Relaxed structures: TeO2 on GaSe

In the stack, the two sheets are strained by up to about 3% to share a cell.

The stack (Ga24O40Se24Te20), relaxed in r2SCAN+rVV10:
108
Lattice="7.5592 0 0 -4.4528 19.255 0 0 0 25.9305" pbc="T T F"
Se 3.695 2.149 6.992
Se -0.084 2.152 6.995
Se 1.694 5.358 6.992
Se 5.471 5.361 7.001
Se -0.312 8.564 6.993
Se 3.463 8.563 6.995
Se -2.311 11.779 7
Se 1.469 11.777 6.996
Se -0.531 14.987 6.996
Se 3.245 14.989 7.003
Se -2.539 18.19 6.993
Se 1.236 18.189 6.994
Ga 3.783 0.001 8.158
Ga 1.794 3.212 8.159
Ga 5.569 3.21 8.16
Ga -0.208 6.415 8.163
Ga 3.563 6.414 8.168
Ga -2.221 9.622 8.154
Ga 1.558 9.627 8.159
Ga -0.433 12.841 8.16
Ga 3.342 12.84 8.162
Ga -2.434 16.045 8.166
Ga 1.339 16.045 8.172
Ga -4.449 19.253 8.152
Ga 1.791 3.207 10.591
Ga 5.573 3.206 10.59
Ga -0.209 6.411 10.59
Ga 3.565 6.407 10.601
Ga -2.219 9.622 10.582
Ga 1.558 9.626 10.595
Ga -0.437 12.833 10.593
Ga 3.345 12.834 10.595
Ga -2.435 16.049 10.596
Ga 1.344 16.047 10.608
Ga -4.448 19.247 10.581
Ga -0.668 19.249 10.596
Se -0.081 2.142 11.745
Se 3.698 2.152 11.768
Se 1.688 5.351 11.773
Se 5.476 5.358 11.752
Se -0.317 8.561 11.753
Se 3.469 8.564 11.756
Se -2.312 11.764 11.752
Se 1.468 11.775 11.775
Se -0.534 14.98 11.771
Se 3.254 14.988 11.758
Se -2.549 18.195 11.766
Se 1.241 18.2 11.774
O 1.68 1.071 14.934
O 1.409 8.764 14.936
O 1.139 16.461 14.939
O 6.88 2.594 14.991
O 5.324 4.918 14.974
O 2.992 6.446 14.958
O -0.936 10.298 14.956
O -2.503 12.645 14.969
O 2.696 14.134 14.982
O -1.192 17.999 14.962
Te 3.527 0.555 15.495
Te -0.112 0.746 15.516
Te -0.39 4.405 15.508
Te 3.526 4.594 15.523
Te 3.255 8.256 15.502
Te -0.385 8.448 15.515
Te -0.66 12.109 15.493
Te 3.261 12.293 15.526
Te 2.982 15.948 15.497
Te -0.655 16.148 15.519
O 4.148 2.835 16.586
O 1.361 3.845 16.607
O 0.238 6.683 16.584
O 5.005 7.694 16.61
O 3.885 10.536 16.59
O 1.094 11.55 16.6
O -0.033 14.385 16.584
O -2.826 15.398 16.606
O -3.946 18.238 16.581
O 0.824 19.249 16.603
O 2.905 0.341 17.276
O 0.115 1.35 17.3
O 6.557 4.196 17.292
O 3.749 5.2 17.306
O 2.633 8.038 17.284
O -0.154 9.055 17.298
O -1.272 11.892 17.278
O 3.485 12.901 17.31
O 2.366 15.747 17.282
O -0.424 16.755 17.302
Te 4.378 3.442 18.369
Te 0.745 3.636 18.393
Te 0.466 7.291 18.367
Te 4.391 7.487 18.393
Te 4.111 11.144 18.372
Te 0.475 11.339 18.385
Te 0.195 14.992 18.367
Te -3.44 15.189 18.39
Te -3.719 18.844 18.365
Te 0.206 19.041 18.386
O 4.93 1.596 18.919
O 2.587 3.118 18.944
O 1.018 5.446 18.924
O -1.326 6.969 18.945
O 4.663 9.297 18.923
O 2.318 10.822 18.942
O 0.747 13.147 18.921
O -1.598 14.671 18.942
O -3.169 16.999 18.921
O 2.047 18.525 18.943
